Relaxed structures: R3m BaTiO3(11-20) on Pm-3m BaSnO3(100)

3 cells of BaTiO3(11-20) on 4 of BaSnO3(100), with [1-10-1] along [010]; the film is strained by +3.0% and −2.9% in the plane and +0.0% along its normal. The learned potential PET-MAD placed the film on the substrate, for up to three pairs of terminations. DFT then relaxed up to 6 Å on each side of the interface, with the rest of the substrate held and the rest of the film rigid, and the same atoms of each slab alone.

The interface (41 Ba, 123 O, 20 Sn and 21 Ti atoms), relaxed in r2SCAN+rVV10:
205
Lattice="4.1233 0 0 0 16.4931 0 0 0 53.76" pbc="T T F"
O 2.059 2.06 6.884
O 2.059 6.183 6.884
O 2.059 10.307 6.884
O 2.059 14.43 6.884
Ba 0.001 -0.001 7.009
Ba 0.001 4.122 7.009
Ba 0.001 8.245 7.009
Ba 0.001 12.369 7.009
O 0 2.06 8.945
Sn 2.061 2.059 8.924
O 2.062 4.122 8.945
O 0 6.183 8.945
Sn 2.061 6.183 8.924
O 2.062 8.245 8.945
O 0 10.306 8.945
Sn 2.061 10.306 8.924
O 2.062 12.368 8.945
O 0 14.43 8.945
Sn 2.061 14.429 8.924
O 2.062 16.491 8.945
O 2.061 2.062 10.994
Ba 4.121 4.12 11.023
O 2.061 6.185 10.994
Ba 4.121 8.244 11.023
O 2.061 10.309 10.994
Ba 4.121 12.367 11.023
O 2.061 14.432 10.994
Ba 4.121 16.49 11.023
O 2.062 0 13.057
O 0 2.062 13.057
Sn 2.062 2.062 13.057
O 2.062 4.123 13.057
O 0 6.185 13.057
Sn 2.062 6.185 13.057
O 2.062 8.246 13.057
O 0 10.308 13.057
Sn 2.062 10.308 13.057
O 2.062 12.37 13.057
O 0 14.431 13.057
Sn 2.062 14.431 13.057
Ba 0 0 15.119
O 2.062 2.062 15.119
Ba 0 4.123 15.119
O 2.062 6.185 15.119
Ba 0 8.246 15.119
O 2.062 10.308 15.119
Ba 0 12.37 15.119
O 2.062 14.431 15.119
O 2.062 0 17.181
O 0 2.062 17.181
Sn 2.062 2.062 17.181
O 2.062 4.123 17.181
O 0 6.185 17.181
Sn 2.062 6.185 17.181
O 2.062 8.246 17.181
O 0 10.308 17.181
Sn 2.062 10.308 17.181
O 2.062 12.37 17.181
O 0 14.431 17.181
Sn 2.062 14.431 17.181
Ba 0 0 19.242
O 2.062 2.062 19.242
Ba 0 4.123 19.242
O 2.062 6.185 19.242
Ba 0 8.246 19.242
O 2.062 10.308 19.242
Ba 0 12.37 19.242
O 2.062 14.431 19.242
O 2.062 0.011 21.308
O 0.001 2.079 21.307
Sn 2.062 2.068 21.305
O 2.063 4.131 21.298
O 0.001 6.185 21.321
Sn 2.063 6.186 21.29
O 2.063 8.239 21.294
O 0 10.293 21.305
Sn 2.062 10.303 21.304
O 2.061 12.361 21.31
Sn 2.06 14.433 21.296
O 4.122 14.433 21.277
O 2.055 14.441 23.337
Ba 4.121 0.024 23.381
O 2.063 2.114 23.368
Ba 0.003 4.088 23.387
O 2.064 6.188 23.352
Ba 0.002 8.285 23.387
O 2.062 10.25 23.365
Ba 4.12 12.349 23.38
O 0.004 2.012 25.334
Sn 2.068 6.187 25.348
O 0.001 10.362 25.326
Sn 2.066 2.142 25.442
O 2.068 4.196 25.42
O 2.068 8.177 25.43
Sn 2.063 10.234 25.438
O 2.061 12.351 25.44
Sn 2.057 14.433 25.366
O 4.113 14.438 25.397
O 2.062 0.024 25.467
O 0.006 6.187 25.763
O 1.978 14.412 27.387
Ba 0.042 0.196 27.472
O 2.049 1.987 27.484
O 2.044 10.408 27.47
Ba 0.038 12.183 27.471
Ba 0.045 6.227 28.675
O 4.045 3.483 28.771
O 4.05 8.957 28.768
Ti 2.267 3.184 28.901
Ti 2.272 9.225 28.905
O 4.051 14.453 29.088
Ti 2.246 14.441 29.183
O 2.035 7.54 29.943
O 2.039 4.896 29.974
O 2.021 12.987 30.243
O 2.023 15.937 30.212
O 2.122 2.145 30.331
O 2.126 10.287 30.328
Ti 2.229 6.175 31.492
O 4.053 6.221 31.476
Ti 2.288 0.682 31.638
Ba 0.119 3.449 31.584
Ba 0.128 8.963 31.593
O 4.074 0.722 31.7
Ti 2.292 11.682 31.654
O 4.075 11.709 31.709
Ba 0.132 14.452 31.704
O 2.083 4.869 32.892
O 2.094 7.606 32.951
O 2.096 13.11 33.04
O 2.087 15.846 33.022
O 2.083 2.118 33.06
O 2.075 10.349 33.055
Ba 0.113 0.707 34.422
Ti 2.245 3.405 34.421
O 4.094 3.487 34.423
Ba 0.113 6.205 34.422
Ti 2.245 8.903 34.421
O 4.094 8.985 34.423
Ba 0.113 11.703 34.422
Ti 2.245 14.4 34.421
O 4.094 14.482 34.423
O 2.09 2.157 35.835
O 2.091 4.905 35.839
O 2.09 7.655 35.835
O 2.091 10.403 35.839
O 2.09 13.153 35.835
O 2.091 15.901 35.839
Ti 2.245 0.656 37.248
Ba 0.113 3.456 37.249
Ti 2.245 6.154 37.248
Ba 0.113 8.954 37.249
Ti 2.245 11.652 37.248
Ba 0.113 14.452 37.249
O 4.094 0.738 37.251
O 4.094 6.236 37.251
O 4.094 11.733 37.251
O 2.091 2.156 38.666
O 2.09 4.906 38.662
O 2.091 7.654 38.666
O 2.09 10.404 38.662
O 2.091 13.152 38.666
O 2.09 15.902 38.662
Ba 0.113 0.707 40.076
Ti 2.245 3.405 40.075
O 4.094 3.487 40.078
Ba 0.113 6.205 40.076
Ti 2.245 8.903 40.075
O 4.094 8.985 40.078
Ba 0.113 11.703 40.076
Ti 2.245 14.4 40.075
O 4.094 14.482 40.078
O 2.09 2.157 41.49
O 2.091 4.905 41.493
O 2.09 7.655 41.49
O 2.091 10.403 41.493
O 2.09 13.153 41.49
O 2.091 15.901 41.493
Ti 2.257 0.667 42.921
O 4.085 0.748 42.922
Ba 0.117 3.488 42.867
Ti 2.257 6.165 42.921
O 4.085 6.245 42.922
Ba 0.117 8.986 42.867
Ti 2.257 11.663 42.921
O 4.085 11.743 42.922
Ba 0.117 14.484 42.867
O 2.104 2.206 44.19
O 2.104 7.704 44.19
O 2.104 13.202 44.19
O 2.058 5.028 44.413
O 2.058 10.526 44.413
O 2.058 16.024 44.413
Ti 2.231 3.326 45.597
Ti 2.231 8.824 45.597
Ti 2.231 14.321 45.597
O 4.099 3.613 45.676
O 4.099 9.111 45.676
O 4.099 14.608 45.676
Ba 0.097 0.795 45.908
Ba 0.097 6.293 45.908
Ba 0.097 11.79 45.908
O 2.088 2.14 46.882
O 2.088 7.638 46.882
O 2.088 13.135 46.882

The strained slab of R3m BaTiO3(11-20) alone (21 Ba, 63 O and 21 Ti atoms), relaxed in r2SCAN+rVV10:
105
Lattice="4.1233 0 0 0 16.4931 0 0 0 33.6" pbc="T T F"
O 2.084 2.141 7.183
O 2.084 7.639 7.183
O 2.084 13.137 7.183
Ba 0.084 0.803 8.149
Ba 0.084 6.301 8.148
Ba 0.084 11.799 8.149
O 4.095 3.614 8.387
O 4.095 9.111 8.388
O 4.095 14.609 8.388
Ti 2.217 3.336 8.457
Ti 2.217 8.834 8.457
Ti 2.217 14.332 8.457
O 2.058 5.052 9.614
O 2.058 10.55 9.614
O 2.058 16.048 9.614
O 2.101 2.23 9.877
O 2.1 7.727 9.877
O 2.1 13.225 9.877
Ti 2.253 0.674 11.129
O 4.082 0.756 11.123
Ti 2.253 6.172 11.129
O 4.082 6.254 11.123
Ti 2.253 11.669 11.129
O 4.082 11.751 11.123
Ba 0.106 3.495 11.179
Ba 0.106 8.993 11.18
Ba 0.106 14.49 11.18
O 2.089 4.872 12.509
O 2.089 10.37 12.509
O 2.089 15.868 12.509
O 2.085 2.125 12.599
O 2.085 7.623 12.599
O 2.084 13.12 12.599
Ba 0.108 0.719 13.968
Ti 2.24 3.416 13.967
O 4.089 3.498 13.97
Ba 0.108 6.216 13.968
Ti 2.24 8.914 13.967
O 4.089 8.996 13.97
Ba 0.108 11.714 13.968
Ti 2.24 14.412 13.967
O 4.089 14.494 13.97
O 2.085 2.168 15.382
O 2.086 4.917 15.385
O 2.085 7.666 15.382
O 2.086 10.414 15.385
O 2.085 13.164 15.382
O 2.086 15.912 15.385
Ti 2.24 0.667 16.795
O 4.089 0.749 16.797
Ba 0.108 3.467 16.795
Ti 2.24 6.165 16.795
O 4.089 6.247 16.797
Ba 0.108 8.965 16.795
Ti 2.24 11.663 16.795
O 4.089 11.745 16.797
Ba 0.108 14.463 16.795
O 2.086 2.168 18.212
O 2.085 4.917 18.209
O 2.086 7.665 18.212
O 2.085 10.415 18.209
O 2.086 13.163 18.212
O 2.085 15.913 18.209
Ba 0.108 0.719 19.622
Ti 2.24 3.416 19.622
O 4.089 3.498 19.624
Ba 0.108 6.216 19.622
Ti 2.24 8.914 19.622
O 4.089 8.996 19.624
Ba 0.108 11.714 19.622
Ti 2.24 14.412 19.622
O 4.089 14.494 19.624
O 2.085 2.168 21.036
O 2.086 4.917 21.04
O 2.085 7.666 21.036
O 2.086 10.414 21.04
O 2.085 13.164 21.036
O 2.086 15.912 21.04
Ba 0.112 3.499 22.413
Ba 0.112 8.997 22.413
Ba 0.112 14.495 22.413
Ti 2.252 0.679 22.467
O 4.08 0.759 22.469
Ti 2.252 6.176 22.467
O 4.08 6.256 22.469
Ti 2.252 11.674 22.467
O 4.08 11.754 22.469
O 2.099 2.217 23.737
O 2.099 7.715 23.737
O 2.099 13.213 23.737
O 2.053 5.04 23.96
O 2.053 10.537 23.96
O 2.053 16.035 23.96
Ti 2.227 3.337 25.143
Ti 2.227 8.835 25.143
Ti 2.227 14.333 25.143
O 4.094 3.624 25.222
O 4.094 9.122 25.222
O 4.094 14.62 25.222
Ba 0.092 0.806 25.455
Ba 0.092 6.304 25.455
Ba 0.092 11.802 25.455
O 2.083 2.151 26.428
O 2.083 7.649 26.428
O 2.083 13.147 26.428

The interface (41 Ba, 123 O, 20 Sn and 21 Ti atoms), relaxed in r2SCAN+rVV10:
205
Lattice="4.1233 0 0 0 16.4931 0 0 0 53.76" pbc="T T F"
Sn 2.06 2.06 6.843
O 4.122 2.059 6.825
O 2.064 4.122 6.825
Sn 2.06 6.184 6.843
O 4.122 6.182 6.825
O 2.064 8.245 6.825
Sn 2.06 10.307 6.843
O 4.122 10.305 6.825
O 2.064 12.368 6.825
Sn 2.06 14.43 6.843
O 4.122 14.429 6.825
O 2.064 16.491 6.825
Ba 4.122 4.12 8.816
Ba 4.122 8.243 8.816
Ba 4.122 12.366 8.816
Ba 4.122 16.49 8.816
O 2.062 2.061 8.87
O 2.062 6.184 8.87
O 2.062 10.307 8.87
O 2.062 14.43 8.87
O 0.001 2.061 10.926
Sn 2.062 2.06 10.932
O 2.064 4.122 10.926
O 0.001 6.184 10.926
Sn 2.062 6.183 10.932
O 2.064 8.245 10.926
O 0.001 10.308 10.926
Sn 2.062 10.306 10.932
O 2.064 12.368 10.926
O 0.001 14.431 10.926
Sn 2.062 14.43 10.932
O 2.064 16.491 10.926
Ba 0 0 12.986
O 2.062 2.062 12.986
Ba 0 4.123 12.986
O 2.062 6.185 12.986
Ba 0 8.246 12.986
O 2.062 10.308 12.986
Ba 0 12.37 12.986
O 2.062 14.431 12.986
O 2.062 0 15.048
O 0 2.062 15.048
Sn 2.062 2.062 15.048
O 2.062 4.123 15.048
O 0 6.185 15.048
Sn 2.062 6.185 15.048
O 2.062 8.246 15.048
O 0 10.308 15.048
Sn 2.062 10.308 15.048
O 2.062 12.37 15.048
O 0 14.431 15.048
Sn 2.062 14.431 15.048
Ba 0 0 17.11
O 2.062 2.062 17.11
Ba 0 4.123 17.11
O 2.062 6.185 17.11
Ba 0 8.246 17.11
O 2.062 10.308 17.11
Ba 0 12.37 17.11
O 2.062 14.431 17.11
O 2.062 0 19.171
O 0 2.062 19.171
Sn 2.062 2.062 19.171
O 2.062 4.123 19.171
O 0 6.185 19.171
Sn 2.062 6.185 19.171
O 2.062 8.246 19.171
O 0 10.308 19.171
Sn 2.062 10.308 19.171
O 2.062 12.37 19.171
O 0 14.431 19.171
Sn 2.062 14.431 19.171
Ba 0 0.004 21.247
Ba 0 4.111 21.222
O 2.062 6.155 21.213
Ba 0 8.235 21.174
O 2.061 10.336 21.188
Ba 4.123 12.396 21.195
O 2.062 2.031 21.274
O 2.061 14.469 21.259
O 0 6.216 23.212
O 2.062 8.265 23.154
Sn 2.06 10.303 23.215
O 4.122 10.324 23.195
O 2.061 12.363 23.229
O 0.001 2.059 23.336
O 2.063 4.136 23.292
Sn 2.062 6.226 23.276
O 4.122 14.415 23.341
Sn 2.062 2.071 23.391
Sn 2.061 14.395 23.367
O 2.062 16.476 23.415
Ba 0.002 4.274 25.155
Ba 0.001 8.344 25.163
O 2.057 10.293 25.225
Ba 4.122 12.171 25.185
O 2.061 6.335 25.311
Ba 0 16.442 25.254
O 2.059 14.231 25.45
O 2.064 2.126 25.493
O 4.093 9.78 27.647
O 4.106 4.229 27.726
O 4.09 15.475 27.664
Ba 2.088 2.786 28.249
Ba 2.087 14.021 28.192
Ba 2.11 8.402 28.677
O 1.992 5.673 28.942
O 1.978 11.248 28.853
O 1.995 0.178 29.006
Ti 0.141 10.972 28.974
Ti 0.145 0.009 29.129
Ti 0.157 5.429 29.051
O 4.066 1.704 30.064
O 4.082 7.151 30.096
O 4.063 12.66 30.074
O 0.016 9.824 30.36
O 0.026 4.357 30.463
O 0.001 15.329 30.451
Ti 0.178 2.768 31.635
Ti 0.166 8.27 31.65
O 1.989 8.342 31.616
Ti 0.166 13.74 31.607
O 1.981 2.826 31.669
Ba 2.146 5.565 31.71
Ba 2.145 11.103 31.676
O 1.975 13.82 31.668
Ba 2.142 0.062 31.751
O 4.12 1.453 33.013
O 0.004 6.96 33.008
O 4.115 12.43 33.01
O 4.118 4.205 33.126
O 4.117 9.693 33.098
O 4.117 15.197 33.131
O 1.999 0.08 34.483
Ba 2.141 2.798 34.481
Ti 0.149 5.496 34.48
O 1.999 5.578 34.483
Ba 2.141 8.296 34.481
Ti 0.149 10.994 34.48
O 1.999 11.075 34.483
Ba 2.141 13.794 34.481
Ti 0.149 16.491 34.48
O 4.119 1.498 35.898
O 4.117 4.248 35.895
O 4.119 6.996 35.898
O 4.117 9.746 35.895
O 4.119 12.494 35.898
O 4.117 15.243 35.895
Ba 2.141 0.049 37.308
Ti 0.149 2.747 37.308
O 1.999 2.829 37.31
Ba 2.141 5.547 37.308
Ti 0.149 8.245 37.308
O 1.999 8.327 37.31
Ba 2.141 11.045 37.308
Ti 0.149 13.742 37.308
O 1.999 13.824 37.31
O 4.117 1.499 38.722
O 4.119 4.247 38.725
O 4.117 6.997 38.722
O 4.119 9.745 38.725
O 4.117 12.495 38.722
O 4.119 15.243 38.725
O 1.999 0.08 40.137
Ba 2.141 2.798 40.135
Ti 0.149 5.496 40.135
O 1.999 5.578 40.137
Ba 2.141 8.296 40.135
Ti 0.149 10.994 40.135
O 1.999 11.075 40.137
Ba 2.141 13.794 40.135
Ti 0.149 16.491 40.135
O 4.117 4.248 41.549
O 4.117 9.746 41.549
O 4.117 15.243 41.549
O 4.119 1.498 41.553
O 4.119 6.996 41.553
O 4.119 12.494 41.553
Ba 2.145 0.081 42.926
Ba 2.145 5.579 42.926
Ba 2.145 11.077 42.926
Ti 0.162 2.758 42.98
O 1.99 2.838 42.982
Ti 0.162 8.256 42.98
O 1.99 8.336 42.982
Ti 0.162 13.753 42.98
O 1.99 13.834 42.982
O 0.009 4.297 44.25
O 0.009 9.795 44.25
O 0.009 15.292 44.25
O 4.086 1.621 44.473
O 4.086 7.119 44.473
O 4.086 12.617 44.473
O 2.003 0.206 45.735
Ti 0.136 5.417 45.656
O 2.003 5.704 45.735
Ti 0.136 10.915 45.656
O 2.003 11.201 45.735
Ti 0.136 16.412 45.656
Ba 2.125 2.886 45.968
Ba 2.125 8.383 45.968
Ba 2.125 13.881 45.968
O 4.116 4.231 46.941
O 4.116 9.729 46.941
O 4.116 15.226 46.941
